Relaxed structures from a DFT study of the intrinsic stacking fault on (111) in a random fcc Au0.917Pt0.083 alloy

They can include metastable forms and reference structures, such as a clean host or a free molecule. Learned potentials proposed many of the starting structures, and made any amorphous part.

The alloy (Au66Pt6), relaxed in r2SCAN:
72
Lattice="8.712 -5.0299 0 0 10.0598 0 -1.452 0.8383 14.2735" pbc="T T T"
Au 7.263 -0.862 1.17
Au 4.36 -0.823 1.212
Au -0.028 1.656 1.18
Au 2.891 1.687 1.185
Au 5.825 1.699 1.228
Pt 7.258 4.148 1.236
Au 1.446 4.21 1.203
Au 4.366 4.199 1.175
Au -0.019 6.724 1.214
Au 2.913 6.713 1.186
Au 5.839 6.685 1.178
Au 1.441 9.226 1.183
Au 4.378 -2.515 3.577
Au 7.253 -2.506 3.584
Au 2.904 0.002 3.581
Au 5.834 0.034 3.595
Au 1.429 2.517 3.569
Au 4.345 2.511 3.586
Pt 7.267 2.517 3.594
Au 2.905 5.027 3.574
Au 5.824 4.999 3.559
Au -0.016 5.069 3.583
Au 1.469 7.551 3.586
Au -0.02 10.032 3.561
Au 1.422 0.841 5.93
Pt 7.275 0.867 5.923
Au 5.828 3.326 5.931
Au -0.014 3.394 5.95
Au 4.376 5.852 5.93
Au -0.01 8.362 5.94
Au 7.253 -4.176 5.952
Au 2.923 -1.674 5.963
Au 5.814 -1.635 5.973
Au 4.359 0.826 5.966
Au 2.896 3.344 5.96
Au 1.461 5.868 5.963
Au 5.806 -3.32 8.326
Pt 4.346 -0.838 8.332
Au 7.256 -0.813 8.314
Au -0.003 1.68 8.321
Au 2.905 1.655 8.318
Au 5.801 1.651 8.299
Au 1.461 4.192 8.341
Au 4.37 4.187 8.308
Au 7.261 4.197 8.321
Au -0.01 6.69 8.309
Au 2.933 6.725 8.321
Au 1.457 9.21 8.307
Au 4.36 -2.504 10.693
Au 7.27 -2.493 10.702
Au 2.898 -0.007 10.671
Au 5.81 -0.018 10.681
Au 1.447 2.531 10.697
Au 4.365 2.514 10.693
Au 7.259 2.485 10.687
Pt 0.004 5.027 10.666
Au 2.898 5.035 10.697
Au 5.811 5.023 10.687
Au 1.428 7.52 10.683
Au -0.009 10.058 10.699
Au 7.258 0.817 13.047
Au 2.92 -1.682 13.071
Pt 5.79 -1.667 13.056
Au 1.451 0.831 13.063
Au 4.368 0.827 13.074
Au 2.912 3.332 13.078
Au -0.031 3.365 13.063
Au 5.815 3.368 13.097
Au 1.437 5.846 13.052
Au 4.378 5.879 13.079
Au 7.227 5.884 13.092
Au 0.005 8.377 13.076

The alloy (Au66Pt6), relaxed in r2SCAN:
72
Lattice="8.712 -5.0299 0 0 10.0598 0 0 -1.6766 14.2729" pbc="T T T"
Au 7.258 -4.177 1.167
Au 2.878 -1.677 1.181
Au 5.804 -1.704 1.159
Au 8.687 -1.667 1.17
Au 1.458 0.835 1.173
Au 4.382 0.828 1.176
Au 7.296 0.857 1.19
Au 2.905 3.335 1.172
Au 5.842 3.366 1.178
Au 4.318 5.848 1.167
Au 1.408 5.873 1.188
Pt 0.004 8.419 1.165
Au 8.701 -5.051 3.551
Au 4.356 -2.505 3.566
Au 7.286 -2.494 3.594
Au 2.901 0.012 3.573
Au 5.823 -0.007 3.568
Au 1.439 2.541 3.579
Au 4.364 2.517 3.566
Au 7.288 2.487 3.558
Pt 0.015 4.988 3.596
Au 2.902 5.042 3.575
Au 5.812 5.043 3.575
Au 1.421 7.525 3.56
Au 2.882 -1.676 5.94
Au 7.283 0.808 5.933
Au 1.434 0.871 5.945
Au 5.821 3.337 5.939
Pt 0.014 3.373 5.946
Au 1.443 5.849 5.948
Au 7.27 -4.156 5.972
Au 5.814 -1.693 5.97
Au 4.35 0.827 5.964
Au 2.911 3.352 5.965
Au 8.704 3.366 5.961
Au 4.374 5.871 5.965
Pt 5.8 -3.354 8.337
Au 8.709 -3.331 8.323
Au 4.362 -0.859 8.326
Au 7.251 -0.861 8.309
Au 1.449 -0.834 8.323
Au 2.907 1.678 8.342
Au 5.82 1.672 8.311
Au 1.444 4.176 8.317
Au 4.379 4.21 8.33
Au 7.254 4.225 8.327
Au 0 6.711 8.328
Au 2.911 6.695 8.313
Au 4.353 -2.516 10.673
Au 7.262 -2.535 10.684
Au 0.008 0.018 10.712
Au 2.899 0.021 10.696
Au 5.82 0.005 10.705
Pt 1.458 2.513 10.681
Au 4.341 2.524 10.694
Au 7.26 2.512 10.688
Au 0.004 5.002 10.692
Au 2.873 5.012 10.699
Au 5.814 5.048 10.695
Au 1.449 7.545 10.7
Au 2.925 -1.666 13.048
Au 8.703 -1.716 13.032
Au 5.8 3.378 13.049
Pt 7.248 -4.206 13.063
Au 5.834 -1.699 13.07
Au 1.431 0.843 13.06
Au 4.376 0.841 13.074
Au 7.278 0.841 13.082
Au 2.874 3.347 13.059
Au 8.699 3.365 13.077
Au 1.441 5.881 13.088
Au 4.355 5.87 13.057

The alloy (Au66Pt6), relaxed in r2SCAN:
72
Lattice="8.712 -5.0299 0 0 10.0598 0 1.452 0.8383 14.2771" pbc="T T T"
Au 8.699 -1.694 1.14
Au 5.818 -1.688 1.154
Au 1.453 0.812 1.159
Au 4.37 0.84 1.173
Au 7.283 0.871 1.179
Au 2.882 3.348 1.166
Au 5.811 3.368 1.158
Pt 8.711 3.351 1.169
Au 1.418 5.89 1.176
Au 4.322 5.862 1.168
Au 7.26 5.855 1.159
Au 2.901 8.384 1.165
Au 4.357 -0.851 3.55
Au 7.261 -0.816 3.538
Pt 8.724 1.696 3.54
Au 4.366 4.181 3.546
Au 7.291 4.169 3.523
Au 5.805 6.703 3.549
Au 1.436 9.213 3.527
Au 8.713 -3.326 3.556
Au 2.9 1.682 3.551
Au 5.833 1.676 3.566
Au 1.42 4.231 3.559
Au 2.878 6.693 3.572
Au 1.448 0.83 5.94
Au 7.306 0.827 5.939
Au 4.348 0.852 5.942
Au 8.727 3.311 5.927
Au 2.88 3.394 5.944
Au 7.262 5.844 5.931
Pt 1.452 5.891 5.932
Au 5.841 -1.661 5.959
Au 8.717 -1.658 5.981
Au 5.794 3.358 5.956
Au 4.341 5.882 5.951
Au 2.912 8.382 5.956
Au 8.71 -3.326 8.331
Au 4.37 -0.847 8.33
Pt 7.254 -0.836 8.348
Au 8.709 1.648 8.319
Au 2.901 1.677 8.33
Au 5.825 1.657 8.317
Au 1.452 4.205 8.337
Au 4.362 4.194 8.345
Au 7.271 4.19 8.321
Au 2.896 6.687 8.326
Au 5.831 6.73 8.331
Au 1.449 9.222 8.331
Au 7.266 -2.5 10.701
Au 2.9 -0.003 10.704
Au 5.811 0.001 10.681
Au 8.719 -0.024 10.698
Au 1.458 2.527 10.724
Au 4.355 2.534 10.698
Au 7.273 2.518 10.708
Pt 2.909 5.023 10.687
Au 5.791 5.039 10.699
Au 8.713 5.024 10.699
Au 1.457 7.514 10.701
Au 4.327 7.526 10.707
Au 1.444 5.825 13.043
Au 5.812 -1.676 13.064
Pt 8.695 -1.699 13.077
Au 1.439 0.841 13.09
Au 4.38 0.847 13.051
Au 7.289 0.819 13.079
Au 2.887 3.35 13.058
Au 5.823 3.355 13.078
Au 8.729 3.357 13.09
Au 4.32 5.863 13.066
Au 7.246 5.891 13.055
Au 2.892 8.4 13.096

The alloy (Au66Pt6), relaxed in r2SCAN:
72
Lattice="8.712 -5.0299 0 0 10.0598 0 -1.452 0.8383 14.277" pbc="T T T"
Au -0.013 3.332 1.145
Au 2.904 -1.676 1.166
Au 5.829 -1.685 1.169
Au 1.453 0.807 1.165
Au 4.367 0.84 1.171
Au 7.283 0.866 1.187
Au 2.881 3.35 1.177
Au 5.815 3.367 1.161
Au 7.261 5.849 1.161
Au 1.426 5.89 1.184
Au 4.332 5.86 1.163
Pt 0.003 8.371 1.196
Au 5.817 -3.356 3.542
Au 4.365 -0.844 3.535
Au -0.001 1.68 3.536
Au 2.889 1.671 3.549
Au 5.806 1.678 3.548
Au 1.425 4.22 3.539
Au 4.352 4.19 3.543
Au 7.28 4.168 3.525
Pt -0.001 6.714 3.528
Au 1.439 9.193 3.533
Au 7.273 -0.802 3.552
Au 2.911 6.704 3.553
Au 4.357 -2.501 5.944
Au 7.289 -2.482 5.921
Au 0.009 0.016 5.927
Au 2.908 -0.014 5.925
Au 4.362 2.528 5.922
Au 7.275 2.485 5.909
Au 1.447 2.552 5.93
Au 2.893 5.036 5.942
Au 5.827 5.035 5.918
Pt -0.005 5.059 5.883
Au 1.417 7.512 5.902
Au 5.803 -0.011 5.957
Au 5.819 -3.321 8.323
Pt 4.373 -0.822 8.335
Au 7.277 -0.83 8.324
Au -0.007 1.646 8.335
Au 2.902 1.669 8.314
Au 5.775 1.671 8.333
Au 1.424 4.207 8.313
Au 4.344 4.205 8.324
Au 7.257 4.165 8.315
Au 0.003 6.673 8.316
Au 2.939 6.754 8.332
Au 1.476 9.202 8.31
Au 4.364 -2.495 10.707
Au 7.263 -2.508 10.735
Au 2.909 0.005 10.682
Au 5.822 -0.026 10.701
Au 1.449 2.54 10.696
Au 4.362 2.525 10.732
Au 7.267 2.483 10.705
Pt 0.003 5.026 10.698
Au 2.877 5.041 10.696
Au 5.81 5.022 10.699
Au 1.424 7.533 10.718
Au -0.003 10.054 10.708
Au 2.912 -1.671 13.072
Pt 5.794 -1.699 13.085
Au 1.478 0.848 13.053
Au 4.388 0.817 13.084
Au 7.253 0.796 13.052
Au -0.014 3.348 13.063
Au 2.914 3.358 13.088
Au 5.828 3.359 13.1
Au 1.419 5.864 13.072
Au 4.344 5.892 13.052
Au 7.249 5.866 13.099
Au -0.013 8.4 13.104

The alloy (Au66Pt6), relaxed in r2SCAN:
72
Lattice="8.712 -5.0299 0 0 10.0598 0 0 -1.6766 14.2774" pbc="T T T"
Au 7.266 -4.213 1.17
Au 2.906 -1.673 1.166
Au 5.829 -1.684 1.175
Au 8.702 -1.696 1.157
Au 1.451 0.807 1.175
Au 4.367 0.842 1.171
Au 7.287 0.868 1.194
Au 2.885 3.352 1.183
Au 5.815 3.361 1.167
Au 1.43 5.893 1.192
Au 4.334 5.863 1.17
Pt 0.004 8.374 1.193
Au 5.822 -3.353 3.547
Au 1.435 -0.862 3.532
Au 4.363 -0.839 3.54
Au 2.886 1.678 3.549
Au 1.43 4.228 3.545
Au 4.353 4.189 3.548
Au 7.281 4.167 3.526
Pt 0.003 6.721 3.536
Au 8.706 -3.344 3.556
Au 7.278 -0.801 3.554
Au 5.803 1.676 3.556
Au 2.917 6.711 3.558
Au 8.708 -5.006 5.932
Au 4.369 -2.513 5.934
Au 7.262 -2.468 5.931
Au 2.874 0.005 5.905
Au 5.81 -0.011 5.934
Au 4.349 2.505 5.928
Au 7.283 2.493 5.9
Au 1.433 2.561 5.923
Au 2.904 5.027 5.934
Au 5.825 5.015 5.9
Pt 0.009 5.067 5.871
Au 1.438 7.534 5.894
Au 7.232 -4.165 8.297
Au 2.91 -1.676 8.286
Pt 5.801 -1.691 8.308
Au 8.704 -1.651 8.299
Au 4.376 0.798 8.301
Au 7.272 0.808 8.276
Au 1.442 0.869 8.324
Au 2.902 3.337 8.331
Au 5.815 3.34 8.292
Au 1.433 5.878 8.27
Au 4.36 5.865 8.309
Au 0 8.412 8.308
Au 8.698 -5.015 10.729
Au 4.366 -2.494 10.675
Au 7.272 -2.539 10.697
Au 2.883 0.032 10.696
Au 5.827 -0.023 10.69
Pt 1.45 2.517 10.704
Au 4.336 2.512 10.699
Au 7.26 2.483 10.686
Au 0.028 5.005 10.707
Au 2.893 5.03 10.706
Au 5.818 5.019 10.714
Au 1.453 7.547 10.691
Pt 7.247 -4.218 13.103
Au 2.925 -1.668 13.06
Au 5.845 -1.699 13.091
Au 8.71 -1.722 13.067
Au 1.439 0.828 13.079
Au 4.374 0.836 13.082
Au 7.278 0.837 13.095
Au 2.875 3.349 13.079
Au 8.7 3.35 13.094
Au 5.799 3.366 13.071
Au 1.44 5.884 13.107
Au 4.368 5.875 13.073

The alloy (Au66Pt6), relaxed in r2SCAN:
72
Lattice="8.712 -5.0299 0 0 10.0598 0 1.452 0.8383 14.2786" pbc="T T T"
Au 5.839 -1.681 1.177
Au 8.706 -1.695 1.167
Au 1.453 0.807 1.185
Au 4.37 0.843 1.174
Au 7.285 0.874 1.209
Pt 8.716 3.34 1.214
Au 2.881 3.351 1.181
Au 5.814 3.365 1.168
Au 1.427 5.895 1.195
Au 4.346 5.869 1.188
Au 7.267 5.857 1.161
Au 2.909 8.387 1.164
Au 4.364 -0.841 3.544
Au 4.354 4.186 3.548
Au 7.278 4.168 3.528
Au 1.437 9.189 3.54
Au 8.706 -3.347 3.558
Au 7.278 -0.802 3.567
Au 2.886 1.677 3.551
Au 5.8 1.675 3.566
Pt 8.717 1.682 3.555
Au 1.431 4.225 3.553
Au 2.916 6.712 3.561
Au 5.828 6.707 3.557
Au 7.265 -2.474 5.944
Au 2.877 -0.004 5.904
Au 5.809 -0.015 5.943
Pt 8.722 0.032 5.89
Au 4.345 2.505 5.937
Au 7.281 2.49 5.9
Au 1.435 2.554 5.929
Au 2.906 5.028 5.93
Au 5.825 5.012 5.906
Au 8.703 5.045 5.925
Au 1.441 7.522 5.915
Au 4.37 7.548 5.937
Pt 5.798 -1.679 8.303
Au 8.7 -1.648 8.285
Au 1.448 0.835 8.291
Au 4.353 0.812 8.295
Au 7.251 0.817 8.268
Au 2.902 3.357 8.319
Au 5.817 3.35 8.285
Au 8.709 3.358 8.295
Au 1.439 5.848 8.289
Au 4.374 5.879 8.285
Au 7.258 5.902 8.303
Au 2.908 8.366 8.29
Au 8.744 -3.322 10.692
Au 4.366 -0.863 10.668
Au 7.274 -0.857 10.674
Au 2.908 1.679 10.678
Au 5.818 1.679 10.667
Au 8.703 1.67 10.671
Pt 1.421 4.183 10.68
Au 4.323 4.196 10.683
Au 7.26 4.203 10.684
Au 2.865 6.673 10.678
Au 5.791 6.711 10.661
Au 1.453 9.222 10.685
Au 5.843 -1.665 13.074
Pt 8.732 -1.679 13.059
Au 1.446 0.814 13.107
Au 4.372 0.848 13.056
Au 7.287 0.832 13.087
Au 2.868 3.339 13.057
Au 5.805 3.366 13.069
Au 8.73 3.352 13.099
Au 1.444 5.82 13.061
Au 4.352 5.884 13.088
Au 7.258 5.901 13.056
Au 2.898 8.387 13.091
